Relaxed structures from a DFT study of the reaction O-H* + Ta(NMe2)5 → O-Ta(NMe2)4* + HNMe2 (first ligand exchange) on hydroxylated α-Al2O3(0001), with 15.3 bridging OH per nm²

They can include metastable forms and reference structures, such as a clean host or a free molecule. Learned potentials proposed many of the starting structures, and made any amorphous part.

A slab (Al49C10H51N5O84Ta), relaxed in r2SCAN+rVV10 with the first 35 atoms held:
200
Lattice="12.5758 0 0 -6.2879 10.891 0 0 0 27.5" pbc="T T F"
Al 0.001 0 6
Al 8.085 1.556 6
Al 3.594 3.112 6
Al -0.897 4.668 6
Al 7.187 6.224 6
Al 2.696 7.78 6
Al -1.796 9.335 6
O 11.002 0.59 6.137
O 1.299 1.069 6.137
O 3.871 1.453 6.137
O 6.511 2.146 6.137
O 9.383 2.625 6.137
O -0.621 3.009 6.137
O 2.019 3.702 6.137
O 4.892 4.181 6.137
O 7.464 4.565 6.137
O -2.472 5.258 6.137
O 0.401 5.737 6.137
O 2.972 6.121 6.137
O 5.612 6.814 6.137
O -4.091 7.293 6.137
O -1.519 7.677 6.137
O 1.121 8.369 6.137
O 3.994 8.848 6.137
O 6.565 9.233 6.137
O -3.37 9.925 6.137
O -0.498 10.404 6.137
O 2.074 10.789 6.137
Al 5.391 1.038 7.002
Al 0.899 2.594 7.002
Al 8.984 4.149 7.002
Al 4.492 5.705 7.002
Al 0.001 7.261 7.002
Al -4.491 8.817 7.002
Al 3.594 10.373 7.002
Al 2.696 0.519 7.28
Al 10.78 2.074 7.281
Al 6.289 3.631 7.28
Al 1.798 5.187 7.281
Al -2.694 6.743 7.281
Al 5.39 8.298 7.28
Al 0.899 9.854 7.28
O 4.275 0.066 8.28
O 6.789 0.559 8.278
O 9.598 0.933 8.279
O -0.216 1.62 8.28
O 2.298 2.115 8.278
O 5.106 2.488 8.279
O 7.869 3.176 8.28
O 10.381 3.671 8.277
O 0.615 4.044 8.278
O 3.377 4.733 8.28
O 5.89 5.227 8.278
O 8.7 5.6 8.278
O -1.115 6.289 8.279
O 1.399 6.783 8.278
O 4.208 7.156 8.279
O 6.97 7.844 8.28
O -3.092 8.339 8.278
O -0.284 8.712 8.279
O 2.478 9.4 8.281
O 4.992 9.894 8.278
O -4.775 10.268 8.278
Al -0.897 4.666 9.149
Al 7.189 6.222 9.15
Al 8.086 1.554 9.151
Al 3.595 3.11 9.151
Al 2.697 7.778 9.151
Al -1.795 9.335 9.15
Al -6.287 10.889 9.151
Al 5.388 1.038 9.611
Al 0.895 2.593 9.611
Al 8.981 4.149 9.611
Al 4.489 5.706 9.611
Al -0.004 7.261 9.61
Al -4.494 8.818 9.611
Al 3.59 10.373 9.612
O 8.359 0.119 10.465
O 11.186 0.478 10.468
O 1.113 0.965 10.466
O 3.869 1.677 10.464
O 6.694 2.033 10.468
O 9.196 2.519 10.467
O -0.625 3.231 10.461
O 2.204 3.588 10.468
O 4.706 4.075 10.464
O 7.463 4.788 10.46
O -2.289 5.145 10.467
O 0.213 5.632 10.461
O 2.971 6.343 10.463
O 5.795 6.702 10.47
O 8.298 7.188 10.466
O -1.522 7.9 10.463
O 1.302 8.256 10.47
O 3.805 8.743 10.466
O 6.564 9.456 10.462
O -3.187 9.814 10.467
O -0.685 10.3 10.465
Al 2.697 0.519 11.386
Al 10.781 2.072 11.388
Al 6.291 3.629 11.384
Al 1.795 5.183 11.384
Al -2.694 6.74 11.387
Al 5.39 8.298 11.389
Al 0.896 9.851 11.388
Al 12.557 0.022 11.722
Al 8.063 1.575 11.724
Al 3.573 3.132 11.723
Al -0.922 4.685 11.717
Al 7.165 6.244 11.72
Al 2.672 7.797 11.721
Al -1.821 9.355 11.72
O 6.937 0.442 12.612
O 9.603 1.096 12.572
O -0.422 1.541 12.629
O 2.45 2.001 12.615
O 5.114 2.656 12.571
O 7.663 3.096 12.629
O -2.044 3.554 12.61
O 0.618 4.212 12.559
O 3.175 4.656 12.626
O 6.044 5.106 12.601
H 3.925 5.275 12.639
O 8.705 5.767 12.569
O -1.319 6.209 12.624
O 1.549 6.661 12.607
H -0.567 6.825 12.64
O 4.21 7.329 12.577
O 6.765 7.765 12.628
O -2.943 8.221 12.611
O -0.283 8.883 12.571
O 2.27 9.319 12.629
O 5.144 9.779 12.602
H 3.02 9.939 12.637
O -4.765 10.434 12.565
O -2.219 10.877 12.628
H 4.824 0.599 12.651
H 0.329 2.158 12.655
H 8.417 3.71 12.652
H 7.518 8.381 12.65
H 7.331 0.161 13.442
H 2.855 1.707 13.435
H -1.644 3.27 13.436
H 6.443 4.814 13.424
H 1.939 6.368 13.435
H -2.544 7.939 13.438
H 5.525 9.499 13.437
H 9.768 1.36 13.477
H 5.28 2.921 13.475
H 0.773 4.48 13.465
H 8.867 6.029 13.475
H 4.346 7.622 13.479
H -0.144 9.176 13.472
H -4.591 10.686 13.471
H 3.695 9.743 14.848
H 1.971 3.808 14.863
H 4.598 5.542 14.893
H 5.901 6.737 14.922
H -0.244 6.884 14.937
H 1.059 8.08 14.919
H 0.808 5.002 15.503
C 5.372 5.982 15.523
C 0.287 7.63 15.547
H 4.869 8.585 15.513
C 1.551 4.253 15.777
H 6.114 5.197 15.756
H -0.454 8.408 15.806
C 4.114 9.326 15.774
H 3.997 3.401 15.883
H 1.67 10.186 15.919
H 1.036 3.445 16.319
H 4.615 10.151 16.303
N 2.605 4.843 16.582
N 3.07 8.737 16.592
N 4.804 6.536 16.729
N 0.868 7.047 16.734
C 3.6 3.81 16.826
C 2.08 9.77 16.853
H -0.713 5.651 17.001
H 6.375 7.94 17.022
Ta 2.837 6.788 17.179
H 3.146 2.967 17.368
H 4.433 4.193 17.413
H 1.254 9.386 17.449
H 2.543 10.609 17.394
C -0.155 6.425 17.551
C 5.833 7.141 17.552
H 6.582 6.39 17.848
H -0.891 7.171 17.886
H 0.281 5.957 18.436
H 5.406 7.572 18.459
N 2.843 6.781 19.154
H 2.872 4.688 19.337
H 2.816 8.873 19.351
C 2.882 5.579 19.964
C 2.816 7.978 19.972
H 2.015 5.532 20.638
H 3.785 5.554 20.588
H 1.921 7.999 20.61
H 3.693 8.021 20.633

A slab (Al49C10H51N5O84Ta), relaxed in r2SCAN+rVV10 with the first 35 atoms held:
200
Lattice="12.5758 0 0 -6.2879 10.891 0 0 0 27.5" pbc="T T F"
Al 0.001 0 6
Al 8.085 1.556 6
Al 3.594 3.112 6
Al -0.897 4.668 6
Al 7.187 6.224 6
Al 2.696 7.78 6
Al -1.796 9.335 6
O 11.002 0.59 6.137
O 1.299 1.069 6.137
O 3.871 1.453 6.137
O 6.511 2.146 6.137
O 9.383 2.625 6.137
O -0.621 3.009 6.137
O 2.019 3.702 6.137
O 4.892 4.181 6.137
O 7.464 4.565 6.137
O -2.472 5.258 6.137
O 0.401 5.737 6.137
O 2.972 6.121 6.137
O 5.612 6.814 6.137
O -4.091 7.293 6.137
O -1.519 7.677 6.137
O 1.121 8.369 6.137
O 3.994 8.848 6.137
O 6.565 9.233 6.137
O -3.37 9.925 6.137
O -0.498 10.404 6.137
O 2.074 10.789 6.137
Al 5.391 1.038 7.002
Al 0.899 2.594 7.002
Al 8.984 4.149 7.002
Al 4.492 5.705 7.002
Al 0.001 7.261 7.002
Al -4.491 8.817 7.002
Al 3.594 10.373 7.002
Al 2.695 0.519 7.281
Al 10.78 2.075 7.281
Al 6.289 3.631 7.281
Al 1.797 5.187 7.28
Al -2.694 6.743 7.281
Al 5.39 8.298 7.281
Al 0.899 9.854 7.281
O 4.276 0.066 8.281
O 6.789 0.559 8.278
O 9.598 0.933 8.279
O -0.216 1.621 8.28
O 2.297 2.115 8.278
O 5.107 2.489 8.279
O 7.868 3.177 8.28
O 10.382 3.671 8.277
O 0.615 4.044 8.279
O 3.377 4.733 8.28
O 5.89 5.227 8.278
O 8.699 5.601 8.278
O -1.114 6.289 8.28
O 1.399 6.783 8.278
O 4.208 7.156 8.279
O 6.97 7.845 8.28
O -3.093 8.339 8.278
O -0.283 8.713 8.279
O 2.479 9.4 8.281
O 4.992 9.894 8.278
O -4.775 10.269 8.279
Al 0.001 -0.001 9.151
Al 8.086 1.554 9.151
Al 3.595 3.111 9.15
Al -0.897 4.666 9.15
Al 7.187 6.222 9.151
Al 2.696 7.777 9.151
Al -1.794 9.334 9.151
Al 5.388 1.038 9.612
Al 0.897 2.595 9.611
Al 8.981 4.15 9.61
Al 4.489 5.706 9.611
Al -0.002 7.262 9.611
Al -4.493 8.818 9.611
Al 3.591 10.373 9.611
O 8.36 0.121 10.464
O 11.185 0.477 10.467
O 1.112 0.966 10.467
O 3.869 1.677 10.463
O 6.695 2.034 10.468
O 9.197 2.521 10.466
O -0.623 3.233 10.463
O 2.203 3.589 10.469
O 4.706 4.076 10.466
O 7.463 4.789 10.462
O -2.289 5.144 10.465
O 0.215 5.632 10.465
O 2.968 6.344 10.462
O 5.798 6.701 10.467
O 8.299 7.189 10.465
O -1.522 7.903 10.461
O 1.304 8.256 10.47
O 3.807 8.743 10.465
O 6.564 9.457 10.464
O -3.187 9.814 10.469
O -0.684 10.3 10.468
Al 2.696 0.518 11.386
Al 10.779 2.073 11.384
Al 6.291 3.63 11.386
Al 1.797 5.186 11.389
Al -2.694 6.742 11.382
Al 5.392 8.296 11.387
Al 0.9 9.853 11.388
Al 12.554 0.019 11.723
Al 8.062 1.576 11.724
Al 3.574 3.133 11.72
Al -0.92 4.688 11.72
Al 7.166 6.244 11.722
Al 2.675 7.798 11.721
Al -1.819 9.356 11.723
O 6.938 0.443 12.611
H 4.826 0.6 12.648
O 9.604 1.101 12.569
O -0.424 1.543 12.624
O 2.457 1.999 12.616
H 0.326 2.162 12.637
O 5.114 2.657 12.568
O 7.663 3.097 12.629
O -2.04 3.556 12.617
O 0.621 4.214 12.567
O 3.169 4.656 12.621
O 6.044 5.109 12.607
H 3.92 5.273 12.646
O 8.708 5.767 12.568
O -1.322 6.219 12.606
O 1.552 6.67 12.618
H -0.571 6.836 12.628
O 4.219 7.319 12.559
O 6.764 7.764 12.63
O -2.944 8.225 12.61
O -0.278 8.878 12.572
O 2.274 9.322 12.626
O 5.14 9.778 12.609
H 3.027 9.938 12.649
O -4.769 10.44 12.572
O -2.217 10.878 12.629
H 8.416 3.712 12.654
H 7.517 8.378 12.655
H 7.331 0.161 13.441
H 2.878 1.695 13.424
H -1.628 3.255 13.431
H 6.443 4.816 13.43
H 1.943 6.388 13.449
H -2.548 7.94 13.438
H 5.528 9.492 13.439
H 9.771 1.362 13.474
H 5.289 2.903 13.477
H 0.792 4.448 13.48
H 8.873 6.028 13.474
H 4.38 7.558 13.471
H -0.118 9.145 13.477
H -4.606 10.704 13.477
H 1.118 2.33 14.751
H 2.737 8.255 14.885
H 3.833 4.083 14.965
H -1.242 5.14 15.036
H -0.012 6.402 14.96
H 5.061 5.339 15.089
H -0.076 3.395 15.502
H 3.879 7.043 15.526
C 4.556 4.533 15.646
C -0.733 5.92 15.621
C 0.717 2.681 15.711
H 3.2 1.89 15.804
C 3.122 7.775 15.798
H 0.63 8.56 15.83
H 5.332 3.789 15.898
H -1.508 6.663 15.876
H 0.268 1.808 16.21
H 3.608 8.568 16.388
N 1.758 3.277 16.532
N 2.046 7.149 16.551
C 2.78 2.266 16.752
N 3.904 5.036 16.832
N -0.092 5.392 16.802
C 1.024 8.159 16.777
H -1.573 3.899 17.11
Ta 1.903 5.208 17.189
H 5.381 6.523 17.184
H 2.346 1.398 17.268
H 1.451 9.012 17.325
H 3.6 2.655 17.353
H 0.191 7.758 17.352
C -1.065 4.72 17.642
C 4.869 5.693 17.695
H 5.649 4.985 18.014
H -1.849 5.422 17.965
H -0.593 4.301 18.531
H 4.386 6.094 18.587
N 1.888 5.196 19.16
H 2.276 3.14 19.333
H 1.499 7.252 19.346
C 2.114 4.012 19.964
C 1.633 6.37 19.972
H 1.252 3.807 20.615
H 2.994 4.138 20.611
H 0.729 6.239 20.583
H 2.471 6.563 20.657

A slab (Al49C10H51N5O84Ta), relaxed in r2SCAN+rVV10 with the first 35 atoms held:
200
Lattice="12.5758 0 0 -6.2879 10.891 0 0 0 27.5" pbc="T T F"
Al 0.001 0 6
Al 8.085 1.556 6
Al 3.594 3.112 6
Al -0.897 4.668 6
Al 7.187 6.224 6
Al 2.696 7.78 6
Al -1.796 9.335 6
O 11.002 0.59 6.137
O 1.299 1.069 6.137
O 3.871 1.453 6.137
O 6.511 2.146 6.137
O 9.383 2.625 6.137
O -0.621 3.009 6.137
O 2.019 3.702 6.137
O 4.892 4.181 6.137
O 7.464 4.565 6.137
O -2.472 5.258 6.137
O 0.401 5.737 6.137
O 2.972 6.121 6.137
O 5.612 6.814 6.137
O -4.091 7.293 6.137
O -1.519 7.677 6.137
O 1.121 8.369 6.137
O 3.994 8.848 6.137
O 6.565 9.233 6.137
O -3.37 9.925 6.137
O -0.498 10.404 6.137
O 2.074 10.789 6.137
Al 5.391 1.038 7.002
Al 0.899 2.594 7.002
Al 8.984 4.149 7.002
Al 4.492 5.705 7.002
Al 0.001 7.261 7.002
Al -4.491 8.817 7.002
Al 3.594 10.373 7.002
Al 2.695 0.519 7.281
Al 10.78 2.075 7.281
Al 6.289 3.631 7.281
Al 1.797 5.187 7.281
Al -2.694 6.743 7.281
Al 5.39 8.298 7.28
Al 0.899 9.854 7.281
O 4.275 0.065 8.281
O 6.789 0.559 8.278
O 9.597 0.933 8.279
O -0.216 1.621 8.28
O 2.297 2.115 8.278
O 5.106 2.488 8.278
O 7.868 3.177 8.28
O 10.381 3.671 8.278
O 0.615 4.045 8.279
O 3.376 4.733 8.28
O 5.89 5.227 8.277
O 8.7 5.601 8.278
O -1.114 6.289 8.281
O 1.399 6.782 8.278
O 4.208 7.156 8.278
O 6.971 7.845 8.28
O -3.092 8.339 8.278
O -0.283 8.712 8.279
O 2.478 9.4 8.281
O 4.992 9.893 8.277
O -4.775 10.268 8.279
Al 7.188 6.222 9.15
Al -6.287 10.889 9.149
Al 8.085 1.555 9.151
Al 3.594 3.11 9.15
Al -0.897 4.666 9.151
Al 2.696 7.777 9.151
Al -1.795 9.334 9.15
Al 5.387 1.038 9.611
Al 0.896 2.594 9.611
Al 8.98 4.151 9.611
Al 4.49 5.706 9.61
Al -0.002 7.261 9.612
Al -4.493 8.817 9.611
Al 3.589 10.372 9.611
O 8.359 0.121 10.465
O 11.184 0.476 10.464
O 1.114 0.965 10.466
O 3.867 1.676 10.463
O 6.694 2.034 10.468
O 9.195 2.52 10.465
O -0.624 3.233 10.461
O 2.202 3.588 10.47
O 4.704 4.075 10.463
O 7.462 4.789 10.461
O -2.288 5.146 10.468
O 0.214 5.632 10.467
O 2.971 6.344 10.463
O 5.796 6.704 10.465
O 8.299 7.188 10.466
O -1.521 7.899 10.464
O 1.305 8.256 10.469
O 3.807 8.743 10.467
O 6.564 9.456 10.464
O -3.188 9.812 10.469
O -0.684 10.298 10.466
Al 2.696 0.517 11.389
Al 10.778 2.073 11.382
Al 6.289 3.631 11.386
Al 1.796 5.184 11.385
Al -2.693 6.739 11.388
Al 5.391 8.297 11.388
Al 0.9 9.852 11.388
Al 12.554 0.019 11.718
Al 8.06 1.577 11.724
Al 3.572 3.131 11.721
Al -0.919 4.687 11.724
Al 7.166 6.246 11.719
Al 2.673 7.8 11.723
Al -1.818 9.351 11.72
O 6.935 0.444 12.611
H 4.829 0.599 12.628
O 9.602 1.1 12.568
O -0.427 1.544 12.61
O 2.459 1.998 12.625
H 0.318 2.169 12.632
O 5.114 2.658 12.564
O 7.659 3.099 12.63
O -2.049 3.557 12.606
O 0.623 4.208 12.57
O 3.175 4.658 12.623
O 6.035 5.117 12.593
H 3.929 5.273 12.624
O 8.705 5.766 12.567
O -1.321 6.208 12.631
O 1.554 6.664 12.611
O 4.215 7.323 12.57
O 6.764 7.766 12.629
O -2.944 8.223 12.61
O -0.277 8.876 12.568
O 2.271 9.321 12.63
O 5.142 9.78 12.611
O -4.77 10.44 12.574
O -2.214 10.876 12.62
H 8.411 3.715 12.653
H -0.569 6.824 12.652
H 7.517 8.381 12.654
H 3.024 9.936 12.653
H 7.326 0.161 13.441
H 2.881 1.718 13.443
H -1.661 3.278 13.439
H 6.407 4.837 13.432
H 1.967 6.366 13.426
H -2.551 7.939 13.439
H 5.541 9.494 13.436
H 9.773 1.361 13.473
H 5.277 2.898 13.476
H 0.783 4.469 13.478
H 8.87 6.022 13.474
H 4.382 7.577 13.477
H -0.108 9.13 13.475
H -4.617 10.719 13.477
H 1.087 1.878 14.838
H 4.536 0.802 14.892
H 4.142 4.878 14.894
H 0.658 6.03 15.021
H -0.509 2.57 15.107
H 5.759 4.213 15.215
C 0.284 1.962 15.571
C 4.926 4.796 15.649
H -3.747 10.693 15.606
H -0.155 0.963 15.723
H 5.191 2.247 15.694
H 0.029 4.511 15.688
H 2.724 6.916 15.738
H 5.334 5.8 15.844
C 4.649 1.319 15.855
C 0.551 5.43 15.938
H 5.273 0.67 16.489
N 3.357 1.563 16.483
C 2.685 0.276 16.591
N 1.837 5.164 16.563
H -0.098 6.02 16.604
C 2.519 6.441 16.712
N 0.753 2.548 16.802
N 4.441 4.164 16.852
H 1.718 0.373 17.079
Ta 2.595 3.348 17.156
H 3.46 6.327 17.245
H -2.985 10.468 17.175
H 6.322 3.31 17.345
H -1.133 3.393 17.29
H 1.884 7.144 17.271
C -0.357 2.739 17.717
C 5.536 3.948 17.779
H -0.842 1.778 17.945
H 6.014 4.903 18.046
H -0.02 3.185 18.653
H 5.185 3.472 18.695
N 2.587 3.303 19.12
H 2.739 1.214 19.245
H 2.421 5.383 19.339
C 2.674 2.084 19.898
C 2.499 4.486 19.952
H 1.792 1.967 20.543
H 3.561 2.093 20.548
H 1.618 4.441 20.608
H 3.386 4.581 20.594

A slab (Al49C10H51N5O84Ta), relaxed in r2SCAN+rVV10 with the first 35 atoms held:
200
Lattice="12.5758 0 0 -6.2879 10.891 0 0 0 27.5" pbc="T T F"
Al 0.001 0 6
Al 8.085 1.556 6
Al 3.594 3.112 6
Al -0.897 4.668 6
Al 7.187 6.224 6
Al 2.696 7.78 6
Al -1.796 9.335 6
O 11.002 0.59 6.137
O 1.299 1.069 6.137
O 3.871 1.453 6.137
O 6.511 2.146 6.137
O 9.383 2.625 6.137
O -0.621 3.009 6.137
O 2.019 3.702 6.137
O 4.892 4.181 6.137
O 7.464 4.565 6.137
O -2.472 5.258 6.137
O 0.401 5.737 6.137
O 2.972 6.121 6.137
O 5.612 6.814 6.137
O -4.091 7.293 6.137
O -1.519 7.677 6.137
O 1.121 8.369 6.137
O 3.994 8.848 6.137
O 6.565 9.233 6.137
O -3.37 9.925 6.137
O -0.498 10.404 6.137
O 2.074 10.788 6.137
Al 5.39 1.038 7.002
Al 0.899 2.594 7.002
Al 8.984 4.149 7.002
Al 4.492 5.705 7.002
Al 0.001 7.261 7.002
Al -4.49 8.817 7.002
Al 3.594 10.373 7.002
Al 2.695 0.519 7.281
Al 10.78 2.075 7.281
Al 6.289 3.631 7.28
Al 1.798 5.187 7.281
Al -2.694 6.742 7.281
Al 5.39 8.298 7.281
Al 0.899 9.854 7.281
O 4.275 0.066 8.281
O 6.789 0.559 8.278
O 9.597 0.933 8.279
O -0.216 1.621 8.28
O 2.298 2.115 8.278
O 5.106 2.489 8.279
O 7.869 3.176 8.28
O 10.382 3.671 8.278
O 0.615 4.045 8.278
O 3.377 4.733 8.28
O 5.89 5.227 8.278
O 8.7 5.6 8.278
O -1.115 6.289 8.279
O 1.399 6.783 8.278
O 4.208 7.156 8.279
O 6.971 7.844 8.28
O -3.092 8.339 8.279
O -0.283 8.712 8.279
O 2.478 9.4 8.281
O 4.992 9.894 8.278
O -4.774 10.268 8.278
Al -0.896 4.667 9.149
Al 8.086 1.554 9.152
Al 3.595 3.111 9.151
Al 7.189 6.222 9.151
Al 2.696 7.778 9.151
Al -1.795 9.334 9.151
Al -6.287 10.889 9.15
Al 5.387 1.038 9.611
Al 0.896 2.594 9.612
Al 8.981 4.149 9.611
Al 4.49 5.706 9.611
Al -0.003 7.262 9.611
Al -4.493 8.818 9.611
Al 3.59 10.373 9.612
O 8.359 0.12 10.466
O 11.186 0.479 10.467
O 1.113 0.966 10.467
O 3.869 1.677 10.465
O 6.695 2.033 10.468
O 9.197 2.519 10.467
O -0.624 3.232 10.461
O 2.204 3.589 10.469
O 4.706 4.075 10.464
O 7.463 4.789 10.46
O -2.289 5.145 10.467
O 0.213 5.632 10.461
O 2.971 6.344 10.463
O 5.796 6.702 10.47
O 8.299 7.188 10.466
O -1.522 7.9 10.464
O 1.302 8.256 10.471
O 3.806 8.743 10.466
O 6.565 9.456 10.462
O -3.187 9.814 10.469
O -0.685 10.3 10.465
Al 2.697 0.519 11.388
Al 10.781 2.072 11.387
Al 6.291 3.629 11.384
Al 1.796 5.184 11.384
Al -2.694 6.741 11.387
Al 5.391 8.298 11.388
Al 0.896 9.852 11.389
Al 12.557 0.022 11.721
Al 8.063 1.575 11.724
Al 3.574 3.133 11.723
Al -0.921 4.686 11.717
Al 7.166 6.244 11.721
Al 2.673 7.797 11.722
Al -1.822 9.356 11.721
O 6.937 0.443 12.612
O 9.604 1.096 12.571
O -0.423 1.541 12.629
O 2.451 2.002 12.617
O 5.115 2.656 12.57
O 7.663 3.096 12.628
O -2.044 3.554 12.61
O 0.619 4.213 12.559
O 3.176 4.657 12.626
O 6.045 5.106 12.601
H 3.925 5.276 12.64
O 8.706 5.767 12.569
O -1.319 6.209 12.624
O 1.55 6.662 12.609
H -0.567 6.825 12.642
O 4.211 7.329 12.576
O 6.765 7.765 12.629
O -2.943 8.222 12.612
O -0.283 8.883 12.572
O 2.27 9.321 12.629
O 5.145 9.779 12.601
H 3.019 9.942 12.636
O -4.767 10.437 12.57
O -2.218 10.878 12.629
H 4.824 0.6 12.651
H 0.328 2.159 12.655
H 8.417 3.71 12.652
H 7.519 8.38 12.653
H 7.331 0.162 13.442
H 2.859 1.707 13.436
H -1.645 3.27 13.436
H 6.443 4.814 13.425
H 1.941 6.369 13.437
H -2.545 7.94 13.439
H 5.531 9.496 13.433
H 9.769 1.359 13.476
H 5.286 2.916 13.475
H 0.772 4.484 13.464
H 8.869 6.027 13.475
H 4.351 7.617 13.479
H -0.144 9.176 13.473
H -4.607 10.704 13.474
H 1.974 3.803 14.846
H 3.722 9.69 14.797
H 4.638 5.517 14.917
H 5.934 6.72 14.95
H 1.035 8.056 14.928
H -0.26 6.851 14.966
H 0.818 4.996 15.499
H 4.889 8.549 15.504
C 5.405 5.963 15.551
C 0.273 7.604 15.567
C 4.128 9.292 15.737
H 4.004 3.384 15.849
C 1.563 4.247 15.764
H 6.149 5.184 15.794
H -0.471 8.378 15.828
H 1.696 10.169 15.836
H 1.052 3.439 16.311
H 4.62 10.13 16.255
N 2.626 4.834 16.561
N 3.072 8.717 16.552
N 4.822 6.52 16.75
C 3.617 3.795 16.795
N 0.871 7.033 16.752
C 2.085 9.76 16.783
H -0.693 5.619 17.033
H 6.379 7.941 17.04
Ta 2.848 6.777 17.17
H 3.163 2.955 17.34
H 2.543 10.601 17.325
H 4.458 4.171 17.374
H 1.244 9.388 17.365
C -0.141 6.401 17.577
C 5.843 7.141 17.573
H 6.598 6.399 17.876
H -0.884 7.141 17.912
H 0.305 5.943 18.461
H 5.407 7.572 18.475
N 2.855 6.781 19.142
H 3.213 4.72 19.33
H 2.485 8.841 19.323
C 3.088 5.604 19.954
C 2.648 7.966 19.951
H 2.246 5.422 20.637
H 3.992 5.722 20.569
H 1.776 7.846 20.608
H 3.52 8.164 20.591

A slab (Al49C8H44N4O84Ta), relaxed in r2SCAN+rVV10 with the first 35 atoms held:
190
Lattice="12.5758 0 0 -6.2879 10.891 0 0 0 27.5" pbc="T T F"
Al 0.001 0 6
Al 8.085 1.556 6
Al 3.594 3.112 6
Al -0.897 4.668 6
Al 7.187 6.224 6
Al 2.696 7.78 6
Al -1.796 9.335 6
O 11.002 0.59 6.137
O 1.299 1.069 6.137
O 3.871 1.453 6.137
O 6.511 2.146 6.137
O 9.383 2.625 6.137
O -0.621 3.009 6.137
O 2.019 3.702 6.137
O 4.892 4.181 6.137
O 7.464 4.565 6.137
O -2.472 5.258 6.137
O 0.401 5.737 6.137
O 2.972 6.121 6.137
O 5.612 6.814 6.137
O -4.091 7.293 6.137
O -1.519 7.677 6.137
O 1.121 8.369 6.137
O 3.994 8.848 6.137
O 6.565 9.233 6.137
O -3.37 9.925 6.137
O -0.498 10.404 6.137
O 2.074 10.789 6.137
Al 5.391 1.038 7.002
Al 0.899 2.594 7.002
Al 8.984 4.149 7.002
Al 4.492 5.705 7.002
Al 0.001 7.261 7.002
Al -4.491 8.817 7.002
Al 3.594 10.373 7.002
Al 2.695 0.519 7.278
Al 10.78 2.074 7.279
Al 6.29 3.631 7.28
Al 1.798 5.189 7.283
Al -2.694 6.742 7.279
Al 5.389 8.298 7.285
Al 0.9 9.855 7.28
O 4.277 0.066 8.276
O 6.79 0.561 8.274
O 9.601 0.932 8.274
O -0.215 1.62 8.278
O 2.299 2.114 8.274
O 5.107 2.49 8.276
O 7.87 3.177 8.276
O 10.383 3.672 8.272
O 0.617 4.047 8.278
O 3.373 4.738 8.29
O 5.888 5.228 8.276
O 8.701 5.602 8.273
O -1.109 6.289 8.28
O 1.405 6.784 8.287
O 4.198 7.15 8.298
O 6.967 7.844 8.28
O -3.092 8.339 8.274
O -0.279 8.712 8.28
O 2.475 9.4 8.286
O 4.991 9.892 8.278
O -4.776 10.267 8.277
Al 8.091 1.555 9.146
Al 3.596 3.107 9.147
Al -0.896 4.664 9.146
Al 7.186 6.22 9.146
Al -1.796 9.335 9.144
Al 2.691 7.787 9.178
Al -6.287 10.889 9.152
Al 5.393 1.038 9.607
Al 0.896 2.588 9.607
Al 8.986 4.152 9.605
Al 4.479 5.709 9.623
Al 0 7.26 9.61
Al -4.496 8.822 9.61
Al 3.594 10.369 9.614
O -0.623 3.236 10.447
O 7.47 4.792 10.449
O 8.361 0.128 10.451
O 11.187 0.48 10.466
O 1.115 0.963 10.461
O 3.877 1.673 10.459
O 6.699 2.036 10.46
O 9.201 2.524 10.459
O 2.211 3.574 10.458
O 4.709 4.075 10.462
O -2.281 5.15 10.455
O 0.232 5.647 10.478
O 2.945 6.333 10.539
O 5.788 6.701 10.477
O 8.297 7.188 10.454
O -1.522 7.904 10.455
O 1.298 8.233 10.499
O 3.804 8.735 10.465
O 6.564 9.459 10.464
O -3.184 9.82 10.458
O -0.678 10.3 10.458
Al 2.7 0.517 11.387
Al 10.784 2.082 11.382
Al 6.303 3.631 11.369
Al 1.794 5.125 11.401
Al -2.696 6.745 11.372
Al 5.388 8.304 11.398
Al 0.907 9.858 11.375
Al -0.018 0.031 11.723
Al 8.066 1.576 11.717
Al 3.592 3.119 11.715
Al -0.909 4.692 11.712
Al 7.171 6.254 11.714
Al -1.813 9.361 11.709
Al 2.662 7.777 11.783
O 0.623 4.256 12.545
O 6.94 0.447 12.606
O 9.611 1.109 12.562
O -0.416 1.561 12.618
O 2.453 2.002 12.591
H 0.33 2.185 12.633
O 5.13 2.655 12.562
O 7.677 3.101 12.617
O -2.044 3.571 12.597
H 8.44 3.704 12.633
O 3.177 4.644 12.615
O 6.074 5.099 12.591
H 3.914 5.276 12.605
O 8.715 5.775 12.558
O -1.314 6.232 12.593
H -0.583 6.872 12.572
O 4.235 7.359 12.605
O 6.777 7.774 12.62
O -2.965 8.24 12.571
H 7.531 8.388 12.63
O -0.271 8.877 12.559
O 2.281 9.353 12.569
O 5.147 9.794 12.613
H 3.036 9.962 12.601
O -4.766 10.446 12.569
O -2.213 10.873 12.626
H 4.825 0.601 12.655
O 1.662 6.749 12.989
H 7.344 0.162 13.43
H 2.799 1.745 13.448
H -1.66 3.308 13.437
H 6.515 4.776 13.381
H 5.535 9.5 13.442
H 9.778 1.367 13.468
H 5.297 2.916 13.467
H 0.748 4.498 13.505
H 8.878 6.023 13.467
H 4.258 7.754 13.484
H -2.673 8.021 13.456
H -0.136 9.168 13.461
H -4.603 10.703 13.476
H 4.911 5.67 14.337
H -1.207 7.345 14.457
H 1.026 2.671 14.932
Ta 1.86 6.611 14.869
H 2.894 10.386 14.85
H -1.177 5.31 15.017
H 2.563 3.527 15.118
H 1.302 9.636 15.075
H 4.726 4.151 15.24
N 0.86 4.759 15.18
C 4.677 5.254 15.312
H -0.898 3.612 15.396
C -1.02 7.751 15.448
N 2.937 8.338 15.379
H -1.239 8.833 15.448
C 2.327 9.655 15.444
C 1.53 3.495 15.458
H 4.82 9.285 15.515
C -0.536 4.635 15.581
N 3.386 5.684 15.766
N 0.346 7.503 15.846
H 4.832 7.555 15.889
H 5.47 5.556 16.015
C 4.249 8.465 15.983
H -1.734 7.285 16.144
H 1.515 3.25 16.531
H 2.306 10.027 16.482
H -0.683 4.823 16.655
H 4.187 8.726 17.054
C 3.21 5.47 17.186
C 0.527 7.848 17.243
H 0.132 8.852 17.449
H 3.478 4.442 17.465
H 2.168 5.617 17.484
H 1.583 7.844 17.517
H 3.837 6.152 17.78
H -0.007 7.146 17.902
